Relaxed surfaces of YPd3S4 (Pm-3n)

Miller indices refer to the conventional cell with roughly a = 6.7 Å. A slab's termination, or an adsorbate's site, needn't be the most stable one. Unless it was free, the lattice is the bulk crystal's, which may come from another functional.

A (211) slab (18 Pd, 24 S and 6 Y atoms), relaxed in RPBE:
48
Lattice="9.5591 0 0 0 11.7074 0 0 0 23.5784" pbc="T T F"
S 2.431 5.033 7.786
S 7.128 10.887 7.786
Pd 8.502 0.886 8.648
Pd 1.057 6.739 8.648
S 0.112 2.93 8.99
S 4.897 3.004 8.993
S 9.447 8.784 8.99
S 4.663 8.858 8.993
Pd 2.478 3.028 9.087
Pd 7.081 8.882 9.087
Y 5.089 0.057 9.296
Y 4.47 5.91 9.296
Pd 8.544 4.892 9.633
Pd 1.015 10.745 9.633
S 2.504 0.872 10.163
S 7.055 6.726 10.163
S 7.232 1.091 10.591
S 2.327 6.945 10.591
Pd 5.93 2.96 11.203
Pd 3.629 8.814 11.203
Y 0 1.951 11.789
Pd 2.29 4.878 11.789
S 4.688 4.878 11.789
S 9.465 4.878 11.789
Y 0 7.805 11.789
S 0.094 10.732 11.789
S 4.872 10.732 11.789
Pd 7.269 10.732 11.789
Pd 3.629 0.942 12.376
Pd 5.93 6.796 12.376
S 2.327 2.811 12.987
S 7.232 8.665 12.987
S 7.055 3.03 13.415
S 2.504 8.884 13.415
Pd 8.544 4.865 13.945
Pd 1.015 10.718 13.945
Y 4.47 3.846 14.283
Y 5.089 9.7 14.283
Pd 7.081 0.874 14.491
Pd 2.478 6.728 14.491
S 4.663 0.898 14.586
S 9.447 0.973 14.589
S 0.112 6.826 14.589
S 4.897 6.752 14.586
Pd 1.057 3.017 14.93
Pd 8.502 8.871 14.93
S 2.431 4.723 15.793
S 7.128 10.577 15.793

A (211) slab with N added as an adsorbate (1 N, 18 Pd, 24 S and 6 Y atoms), relaxed in RPBE with the first 30 atoms held:
49
Lattice="9.5591 0 0 0 11.7074 0 0 0 23.5784" pbc="T T F"
S 2.431 5.033 6.536
S 7.128 10.887 6.536
Pd 8.502 0.886 7.398
Pd 1.057 6.739 7.398
S 0.112 2.93 7.74
S 4.897 3.004 7.743
S 9.447 8.784 7.74
S 4.663 8.858 7.743
Pd 2.478 3.028 7.837
Pd 7.081 8.882 7.837
Y 5.089 0.057 8.046
Y 4.47 5.91 8.046
Pd 8.544 4.892 8.383
Pd 1.015 10.745 8.383
S 2.504 0.872 8.913
S 7.055 6.726 8.913
S 7.232 1.091 9.341
S 2.327 6.945 9.341
Pd 5.93 2.96 9.953
Pd 3.629 8.814 9.953
Y 0 1.951 10.539
Pd 2.29 4.878 10.539
S 4.688 4.878 10.539
S 9.465 4.878 10.539
Y 0 7.805 10.539
S 0.094 10.732 10.539
S 4.872 10.732 10.539
Pd 7.269 10.732 10.539
Pd 3.629 0.942 11.126
Pd 5.93 6.796 11.126
S 7.23 8.666 11.73
S 2.324 2.846 11.757
S 2.451 8.885 12.12
S 7.032 2.997 12.152
Pd 8.453 4.879 12.658
Pd 1.026 10.752 12.662
Y 5.045 9.641 13.021
Y 4.517 3.739 13.135
Pd 7.054 0.819 13.227
S 4.632 0.813 13.319
S 9.41 0.983 13.284
Pd 2.44 6.663 13.262
S 4.873 6.726 13.308
S 0.061 6.787 13.344
Pd 0.958 3.166 13.701
Pd 8.453 8.828 13.687
S 7.087 10.535 14.529
S 2.215 4.815 14.717
N 3.552 4.096 15.106

A (211) slab with N added as an adsorbate (1 N, 18 Pd, 24 S and 6 Y atoms), relaxed in RPBE with the first 30 atoms held:
49
Lattice="9.5591 0 0 0 11.7074 0 0 0 23.5784" pbc="T T F"
S 2.431 5.033 6.536
S 7.128 10.887 6.536
Pd 8.502 0.886 7.398
Pd 1.057 6.739 7.398
S 0.112 2.93 7.74
S 4.897 3.004 7.743
S 9.447 8.784 7.74
S 4.663 8.858 7.743
Pd 2.478 3.028 7.837
Pd 7.081 8.882 7.837
Y 5.089 0.057 8.046
Y 4.47 5.91 8.046
Pd 8.544 4.892 8.383
Pd 1.015 10.745 8.383
S 2.504 0.872 8.913
S 7.055 6.726 8.913
S 7.232 1.091 9.341
S 2.327 6.945 9.341
Pd 5.93 2.96 9.953
Pd 3.629 8.814 9.953
Y 0 1.951 10.539
Pd 2.29 4.878 10.539
S 4.688 4.878 10.539
S 9.465 4.878 10.539
Y 0 7.805 10.539
S 0.094 10.732 10.539
S 4.872 10.732 10.539
Pd 7.269 10.732 10.539
Pd 3.629 0.942 11.126
Pd 5.93 6.796 11.126
S 7.227 8.674 11.735
S 2.335 2.81 11.758
S 7.056 3.031 12.136
S 2.485 8.909 12.118
Pd 8.377 5.004 12.59
Pd 1.037 10.75 12.671
Y 5.067 9.65 13.03
Y 4.504 3.763 13.05
Pd 7.073 0.867 13.246
S 4.658 0.849 13.309
S 9.455 0.996 13.286
S 0.037 6.889 13.304
S 4.871 6.711 13.36
Pd 2.425 6.774 13.365
Pd 8.457 8.924 13.694
Pd 1.5 2.666 13.965
S 7.074 10.597 14.557
N 3.007 3.814 14.782
S 2.154 5.155 14.996

A (211) slab with O added as an adsorbate (1 O, 18 Pd, 24 S and 6 Y atoms), relaxed in RPBE with the first 30 atoms held:
49
Lattice="9.5591 0 0 0 11.7074 0 0 0 23.5784" pbc="T T F"
S 2.431 5.033 6.536
S 7.128 10.887 6.536
Pd 8.502 0.886 7.398
Pd 1.057 6.739 7.398
S 0.112 2.93 7.74
S 4.897 3.004 7.743
S 9.447 8.784 7.74
S 4.663 8.858 7.743
Pd 2.478 3.028 7.837
Pd 7.081 8.882 7.837
Y 5.089 0.057 8.046
Y 4.47 5.91 8.046
Pd 8.544 4.892 8.383
Pd 1.015 10.745 8.383
S 2.504 0.872 8.913
S 7.055 6.726 8.913
S 7.232 1.091 9.341
S 2.327 6.945 9.341
Pd 5.93 2.96 9.953
Pd 3.629 8.814 9.953
Y 0 1.951 10.539
Pd 2.29 4.878 10.539
S 4.688 4.878 10.539
S 9.465 4.878 10.539
Y 0 7.805 10.539
S 0.094 10.732 10.539
S 4.872 10.732 10.539
Pd 7.269 10.732 10.539
Pd 3.629 0.942 11.126
Pd 5.93 6.796 11.126
S 7.23 8.667 11.74
S 2.337 2.833 11.771
S 7.045 3.015 12.16
S 2.485 8.884 12.155
Pd 8.48 4.883 12.681
Pd 1.006 10.726 12.693
Y 5.073 9.682 13.03
Y 4.542 3.792 13.096
Pd 7.062 0.852 13.242
S 4.645 0.852 13.33
S 9.421 0.978 13.32
Pd 2.454 6.713 13.254
S 0.08 6.822 13.318
S 4.88 6.753 13.322
Pd 0.951 3.098 13.676
Pd 8.478 8.867 13.702
S 7.107 10.57 14.55
S 2.166 4.834 14.634
O 3.584 4.144 15.02

A (211) slab with CO added as an adsorbate (1 C, 1 O, 18 Pd, 24 S and 6 Y atoms), relaxed in RPBE with the first 30 atoms held:
50
Lattice="9.5591 0 0 0 11.7074 0 0 0 23.5784" pbc="T T F"
S 2.431 5.033 6.536
S 7.128 10.887 6.536
Pd 8.502 0.886 7.398
Pd 1.057 6.739 7.398
S 0.112 2.93 7.74
S 4.897 3.004 7.743
S 9.447 8.784 7.74
S 4.663 8.858 7.743
Pd 2.478 3.028 7.837
Pd 7.081 8.882 7.837
Y 5.089 0.057 8.046
Y 4.47 5.91 8.046
Pd 8.544 4.892 8.383
Pd 1.015 10.745 8.383
S 2.504 0.872 8.913
S 7.055 6.726 8.913
S 7.232 1.091 9.341
S 2.327 6.945 9.341
Pd 5.93 2.96 9.953
Pd 3.629 8.814 9.953
Y 0 1.951 10.539
Pd 2.29 4.878 10.539
S 4.688 4.878 10.539
S 9.465 4.878 10.539
Y 0 7.805 10.539
S 0.094 10.732 10.539
S 4.872 10.732 10.539
Pd 7.269 10.732 10.539
Pd 3.629 0.942 11.126
Pd 5.93 6.796 11.126
S 7.235 8.662 11.738
S 2.303 2.831 11.808
S 7.065 3.038 12.156
S 2.518 8.846 12.161
Pd 8.471 4.935 12.646
Pd 1.042 10.66 12.696
Y 4.513 3.842 13.017
Y 5.102 9.683 13.034
S 9.466 0.948 13.205
S 4.67 0.89 13.326
Pd 7.084 0.878 13.254
Pd 2.502 6.714 13.262
S 0.12 6.837 13.328
S 4.915 6.759 13.346
Pd 8.505 8.877 13.688
Pd 1.143 2.953 13.918
S 2.609 4.761 14.649
S 7.125 10.582 14.552
C 0.248 3.053 15.608
O 9.272 3.138 16.62

A (211) slab with CO added as an adsorbate (1 C, 1 O, 18 Pd, 24 S and 6 Y atoms), relaxed in RPBE with the first 30 atoms held:
50
Lattice="9.5591 0 0 0 11.7074 0 0 0 23.5784" pbc="T T F"
S 2.431 5.033 6.536
S 7.128 10.887 6.536
Pd 8.502 0.886 7.398
Pd 1.057 6.739 7.398
S 0.112 2.93 7.74
S 4.897 3.004 7.743
S 9.447 8.784 7.74
S 4.663 8.858 7.743
Pd 2.478 3.028 7.837
Pd 7.081 8.882 7.837
Y 5.089 0.057 8.046
Y 4.47 5.91 8.046
Pd 8.544 4.892 8.383
Pd 1.015 10.745 8.383
S 2.504 0.872 8.913
S 7.055 6.726 8.913
S 7.232 1.091 9.341
S 2.327 6.945 9.341
Pd 5.93 2.96 9.953
Pd 3.629 8.814 9.953
Y 0 1.951 10.539
Pd 2.29 4.878 10.539
S 4.688 4.878 10.539
S 9.465 4.878 10.539
Y 0 7.805 10.539
S 0.094 10.732 10.539
S 4.872 10.732 10.539
Pd 7.269 10.732 10.539
Pd 3.629 0.942 11.126
Pd 5.93 6.796 11.126
S 7.235 8.667 11.747
S 2.342 2.796 11.76
S 7.013 3.021 12.165
S 2.512 8.904 12.163
Pd 1.021 10.734 12.689
Pd 8.512 4.85 12.827
Y 4.449 3.837 13.047
Y 5.089 9.686 13.042
Pd 7.051 0.869 13.229
S 0.134 6.905 13.24
S 4.636 0.883 13.331
S 9.42 0.997 13.256
Pd 2.504 6.773 13.289
S 4.918 6.77 13.345
Pd 8.497 8.908 13.702
Pd 0.987 3.117 13.751
S 2.521 4.793 14.614
S 7.108 10.595 14.553
C 8.993 3.968 14.691
O 8.41 4.075 15.699
